Relaxed surfaces of Zr3Co3GaSi2 (Pnma)

Miller indices refer to the conventional cell with roughly a = 6.5 Å, b = 11.9 Å, c = 7.0 Å. A slab's termination, or an adsorbate's site, needn't be the most stable one. Unless it was free, the lattice is the bulk crystal's, which may come from another functional.

A (101) slab (36 Co, 12 Ga, 24 Si and 36 Zr atoms, net moment 4.4 μB), relaxed in r2SCAN:
108
Lattice="9.5315 0 0 0 12.0736 0 0 0 27.5097" pbc="T T F"
Ga 0.241 9.055 7.48
Si 0.222 1.019 7.606
Si 0.222 5.018 7.606
Zr 3.106 9.055 7.639
Zr 3.035 1 7.653
Zr 7.723 3.018 7.708
Zr 3.035 5.036 7.653
Zr 7.718 6.98 7.683
Zr 7.718 11.13 7.683
Co 4.83 3.018 8.072
Co 4.775 6.981 8.105
Co 4.775 11.13 8.105
Ga 5.947 9.055 8.286
Si 5.924 1.025 8.447
Si 5.924 5.012 8.447
Co 0.752 3.018 8.55
Co 0.752 7.012 8.618
Co 0.752 11.098 8.618
Co 8.155 0.957 9.373
Co 8.155 5.08 9.373
Co 8.208 9.055 9.383
Si 2.977 7.048 9.531
Si 2.977 11.062 9.531
Ga 2.969 3.018 9.581
Co 4.065 9.055 10.036
Co 4.139 0.957 10.064
Co 4.139 5.08 10.064
Zr 1.245 0.957 10.424
Zr 1.245 5.08 10.424
Zr 1.279 9.055 10.391
Zr 5.911 3.018 10.5
Ga 8.796 3.018 10.5
Zr 5.934 7.037 10.456
Si 8.797 7.062 10.459
Si 8.797 11.049 10.459
Zr 5.934 11.073 10.456
Si 5.182 0.998 12.27
Zr 8.038 0.961 12.285
Si 5.182 5.038 12.27
Zr 8.038 5.076 12.285
Ga 5.201 9.055 12.265
Zr 8.08 9.055 12.264
Zr 3.194 3.018 12.421
Zr 3.212 7.015 12.358
Zr 3.212 11.095 12.358
Co 0.42 3.018 12.697
Co 0.298 6.995 12.676
Co 0.298 11.115 12.676
Si 1.447 1.005 13.245
Si 1.447 5.032 13.245
Ga 1.463 9.055 13.245
Co 5.791 3.018 13.26
Co 5.821 6.986 13.374
Co 5.821 11.124 13.374
Co 3.71 0.949 14.136
Co 3.71 5.088 14.136
Ga 8.068 3.018 14.264
Si 8.085 7.042 14.265
Co 3.74 9.055 14.25
Si 8.085 11.069 14.265
Co 9.233 0.959 14.834
Co 9.233 5.078 14.834
Co 9.112 9.055 14.813
Zr 6.337 9.055 15.089
Zr 6.319 0.978 15.152
Zr 1.452 3.018 15.245
Ga 4.331 3.018 15.245
Zr 6.319 5.058 15.152
Zr 1.494 6.997 15.225
Si 4.35 7.035 15.24
Zr 1.494 11.113 15.225
Si 4.35 11.075 15.24
Ga 0.736 9.055 17.01
Zr 3.621 9.055 17.01
Si 0.735 1.025 17.051
Zr 3.598 1 17.054
Zr 8.252 3.018 17.119
Si 0.735 5.012 17.051
Zr 3.598 5.036 17.054
Zr 8.287 6.994 17.086
Zr 8.287 11.117 17.086
Co 5.392 6.993 17.446
Co 5.392 11.117 17.446
Co 5.467 3.018 17.473
Ga 6.562 9.055 17.928
Si 6.554 1.011 17.979
Si 6.554 5.026 17.979
Co 1.324 3.018 18.126
Co 1.376 6.993 18.137
Co 1.376 11.117 18.137
Co 8.779 0.975 18.891
Co 8.779 5.061 18.891
Co 8.779 9.055 18.96
Si 3.608 7.062 19.063
Si 3.608 11.049 19.063
Ga 3.584 3.018 19.224
Co 4.756 0.944 19.404
Co 4.756 5.093 19.404
Co 4.701 9.055 19.438
Zr 1.814 0.944 19.827
Zr 1.814 5.093 19.827
Zr 1.808 9.055 19.802
Zr 6.426 3.018 19.871
Zr 6.496 7.037 19.856
Si 9.31 7.055 19.904
Zr 6.496 11.073 19.856
Si 9.31 11.055 19.904
Ga 9.29 3.018 20.029

A (111) slab (36 Co, 12 Ga, 24 Si and 36 Zr atoms, net moment 2.6 μB), relaxed in r2SCAN with the first 44 atoms held:
108
Lattice="9.5315 0 0 4.4462 12.9762 0 0 0 28.643" pbc="T T F"
Si 8.788 0.264 11.656
Zr 7.661 8.775 11.924
Co 4.14 2.238 11.992
Si 5.896 6.615 12.004
Co 4.753 8.64 12.211
Zr 1.231 2.141 12.295
Ga 2.979 4.354 12.253
Ga 9.651 10.717 12.569
Zr 12.536 10.709 12.59
Co 8.164 6.333 12.86
Co 10.26 8.386 12.856
Zr 5.888 4.01 13.126
Ga 8.773 4.001 13.148
Zr 7.661 12.577 13.422
Co 4.14 6.079 13.505
Ga 5.913 10.365 13.463
Si 2.996 8.104 13.713
Co 4.753 12.48 13.724
Zr 10.762 5.943 13.792
Zr 8.043 1.44 14.075
Si 5.19 1.479 14.06
Co 8.19 9.992 14.411
Co 10.26 12.226 14.369
Zr 5.935 7.734 14.568
Si 8.788 7.752 14.605
Zr 3.196 3.299 14.93
Co 4.035 9.782 14.943
Si 1.45 1.127 14.953
Co 9.942 3.194 15.197
Zr 10.782 9.677 15.211
Si 12.528 11.849 15.188
Si 5.19 5.224 15.535
Zr 8.043 5.242 15.572
Co 5.788 2.985 15.729
Co 3.718 0.75 15.771
Zr 5.935 11.536 16.066
Si 8.788 11.497 16.08
Zr 3.215 7.033 16.349
Co 9.225 0.496 16.417
Si 10.981 4.872 16.428
Co 9.838 6.898 16.636
Zr 6.316 0.399 16.719
Ga 8.064 2.611 16.677
Ga 5.205 8.975 16.993
Si 10.462 8.232 7.727
Zr 12.225 10.366 7.707
Co 9.301 10.157 8.027
Ga 4.66 12.462 8.091
Zr 7.504 12.414 8.332
Co 3.051 7.975 8.638
Co 5.215 10.191 8.56
Ga 3.752 5.674 8.707
Zr 10.453 5.782 8.839
Ga 10.355 12.123 8.86
Zr 7.672 1.292 9.091
Co 8.596 7.779 9.144
Si 7.445 9.801 9.269
Zr 5.744 7.662 9.401
Co 4.784 1.125 9.512
Zr 3.052 3.126 9.626
Si 9.74 3.213 9.633
Co 0.73 0.965 9.923
Co 12.631 11.747 9.908
Si 3.754 9.502 10.208
Zr 10.416 9.501 10.214
Si 5.892 2.877 10.499
Zr 7.651 5.09 10.484
Co 8.47 11.519 10.521
Si 2.966 0.613 10.797
Co 4.863 4.933 10.764
Zr 5.725 11.414 10.853
Zr 2.965 7 11.138
Si 9.641 6.963 11.144
Co 8.16 2.515 11.289
Co 10.25 4.751 11.319
Zr 5.945 0.266 11.651
Zr 8.071 8.992 16.998
Co 3.706 4.562 17.281
Co 5.817 6.634 17.343
Zr 1.458 2.246 17.517
Ga 4.331 2.265 17.544
Ga 11.025 8.624 17.841
Zr 12.74 10.845 17.803
Co 9.193 4.343 17.928
Co 9.882 10.747 18.141
Zr 6.316 4.173 18.212
Si 8.076 6.374 18.172
Si 5.154 12.727 18.461
Zr 8.019 12.688 18.453
Co 3.724 8.259 18.834
Co 5.852 10.49 18.819
Si 4.243 6.018 19.047
Zr 10.937 6.054 19.025
Co 9.133 8.132 19.211
Zr 8.26 1.598 19.347
Si 11.007 12.42 19.398
Co 5.454 1.464 19.587
Zr 6.305 7.981 19.575
Si 8.094 10.112 19.672
Zr 3.518 3.489 19.881
Si 10.29 3.519 19.866
Co 1.367 1.286 20.026
Co 13.238 12.005 20.104
Zr 10.944 9.81 20.331
Si 4.234 9.806 20.439
Co 9.13 11.93 20.573
Zr 6.235 11.798 20.949
Ga 3.577 1.004 21.071

A (011) slab (24 Co, 8 Ga, 16 Si and 24 Zr atoms), relaxed in r2SCAN:
72
Lattice="6.5099 0 0 0 13.9371 0 0 0 25.6099" pbc="T T F"
Ga 1.82 0.487 7.556
Zr 6.465 5.019 7.625
Ga 1.435 7.456 7.556
Zr 3.3 11.987 7.625
Co 2.283 2.843 7.86
Si 4.619 2.994 7.883
Co 0.972 9.811 7.86
Si 5.146 9.963 7.883
Co 4.172 0.686 7.989
Co 5.594 7.655 7.989
Zr 3.23 5.325 8.188
Zr 0.025 12.293 8.188
Zr 6.444 1.547 9.417
Zr 3.321 8.516 9.417
Si 1.378 3.989 9.723
Si 1.877 10.957 9.723
Co 2.263 13.255 9.75
Co 0.992 6.286 9.75
Co 5.561 4.144 9.854
Si 5.126 6.447 9.893
Co 4.204 11.112 9.854
Si 4.639 13.416 9.893
Zr 3.188 1.917 10.1
Zr 0.067 8.886 10.1
Zr 3.297 5.092 11.466
Zr 6.468 12.06 11.466
Si 1.35 0.532 11.683
Co 1.017 2.82 11.664
Si 1.905 7.501 11.683
Co 2.237 9.789 11.664
Co 5.494 0.575 11.893
Ga 5.116 2.973 11.932
Co 4.271 7.544 11.893
Ga 4.649 9.942 11.932
Zr 0.044 5.437 12.076
Zr 3.211 12.406 12.076
Zr 3.299 1.531 13.534
Zr 6.466 8.5 13.534
Ga 1.861 3.995 13.678
Co 2.239 6.393 13.717
Ga 1.394 10.964 13.678
Co 1.016 13.362 13.717
Co 4.272 4.148 13.945
Si 4.605 6.436 13.927
Co 5.492 11.117 13.946
Si 5.16 13.405 13.927
Zr 0.042 1.877 14.144
Zr 3.213 8.845 14.144
Zr 6.443 5.051 15.51
Zr 3.322 12.02 15.51
Si 1.871 0.521 15.717
Si 1.384 7.49 15.717
Co 2.306 2.825 15.756
Co 0.949 9.793 15.756
Co 4.247 0.682 15.86
Si 4.633 2.98 15.887
Co 5.518 7.651 15.86
Si 5.132 9.948 15.887
Zr 3.188 5.421 16.193
Zr 0.066 12.39 16.193
Zr 6.485 1.644 17.422
Zr 3.28 8.612 17.422
Co 0.916 6.282 17.621
Co 2.338 13.251 17.621
Si 1.364 3.974 17.726
Co 5.538 4.126 17.75
Si 1.891 10.943 17.727
Co 4.227 11.094 17.75
Zr 3.21 1.95 17.985
Zr 0.045 8.918 17.985
Ga 5.075 6.481 18.054
Ga 4.69 13.45 18.054

A (121) slab (36 Co, 12 Ga, 24 Si and 36 Zr atoms, net moment 3.4 μB), relaxed in r2SCAN:
108
Lattice="9.5315 0 0 -0.6391 15.3692 0 0 0 25.7821" pbc="T T F"
Si 5.284 9.914 7.602
Co 5.27 2.235 7.902
Ga 4.486 4.504 7.853
Si 8.117 7.081 7.891
Zr 5.353 7.245 7.874
Zr 5.045 14.876 7.944
Co 7.524 14.822 8.04
Zr 7.292 4.52 8.169
Zr 7.02 11.985 8.193
Si 7.489 1.63 8.27
Co 7.408 9.246 8.325
Co 4.309 11.812 8.443
Ga 0.917 3.871 8.733
Co 3.496 8.884 8.784
Co 0.067 11.474 8.887
Zr 0.757 1.058 9.037
Zr 0.591 8.689 8.958
Si 3.653 0.992 9.06
Zr 2.576 6.068 9.347
Si -0.434 13.667 9.262
Zr 2.344 13.714 9.326
Co 3.134 3.237 9.406
Ga 2.339 10.869 9.431
Co 9.238 5.77 9.572
Co 8.548 2.914 9.92
Si 5.257 13.085 10.048
Co 5.183 5.363 10.111
Zr 5.715 2.658 10.285
Ga 8.181 10.244 10.34
Zr 5.297 10.265 10.375
Zr 7.375 7.533 10.498
Si 4.57 7.571 10.498
Zr 7.033 15.19 10.551
Co 7.506 12.557 10.763
Co 4.135 14.969 10.793
Si 7.464 4.761 10.854
Si 0.801 7.028 11.23
Co 3.469 12.146 11.259
Co 0.096 14.617 11.318
Si 3.68 4.169 11.489
Zr 0.611 11.957 11.509
Zr 0.856 4.278 11.605
Ga 0.117 1.545 11.705
Zr 2.979 1.494 11.722
Zr 2.531 9.121 11.765
Co 3.081 6.394 11.901
Co -0.249 8.908 12.073
Si 2.36 14.044 12.076
Ga 5.936 0.887 12.492
Co 8.6 5.986 12.48
Co 5.123 8.539 12.51
Zr 5.657 5.755 12.697
Zr 5.3 13.399 12.788
Si 8.186 13.462 12.811
Si 4.513 10.734 12.971
Zr 7.4 10.797 12.994
Zr 7.682 3.071 13.085
Co 8.216 0.288 13.272
Co 4.738 2.84 13.302
Ga 7.402 7.939 13.29
Si 0.808 10.152 13.706
Co 3.418 15.288 13.709
Co 0.726 2.433 13.881
Zr 0.637 15.075 14.018
Zr 0.828 7.332 14.06
Ga 3.69 7.282 14.077
Zr 2.951 4.549 14.177
Si 0.127 4.658 14.293
Zr 2.557 12.239 14.273
Co 3.072 9.579 14.464
Co -0.301 12.051 14.523
Si 3.006 1.799 14.552
Si 5.875 4.066 14.928
Co 8.564 9.227 14.989
Co 5.194 11.639 15.019
Zr 5.666 9.006 15.231
Zr 5.963 1.293 15.284
Si 8.769 1.256 15.284
Zr 7.403 13.931 15.407
Ga 4.518 13.952 15.442
Zr 7.623 6.169 15.497
Co 8.155 3.464 15.671
Si 7.442 11.111 15.734
Co 4.79 5.913 15.862
Co 4.101 3.056 16.21
Zr 1.231 2.759 16.435
Co 0.674 5.59 16.377
Ga 0.829 13.327 16.351
Zr 0.824 10.482 16.456
Si 3.602 10.529 16.52
Si 0.155 7.834 16.722
Zr 3.05 7.769 16.745
Zr 3.216 0.137 16.825
Co 3.101 12.722 16.895
Ga 2.89 4.956 17.049
Co -0.328 15.313 16.998
Co 8.391 12.384 17.339
Si 5.85 7.197 17.512
Co 5.292 14.95 17.457
Zr 6.046 4.307 17.613
Zr 5.68 12.211 17.589
Co 5.176 9.374 17.742
Zr 7.655 9.32 17.838
Zr 7.986 1.582 17.908
Si 5.222 1.746 17.891
Ga 8.853 4.322 17.929
Co 8.069 6.592 17.88
Si 7.415 14.282 18.18
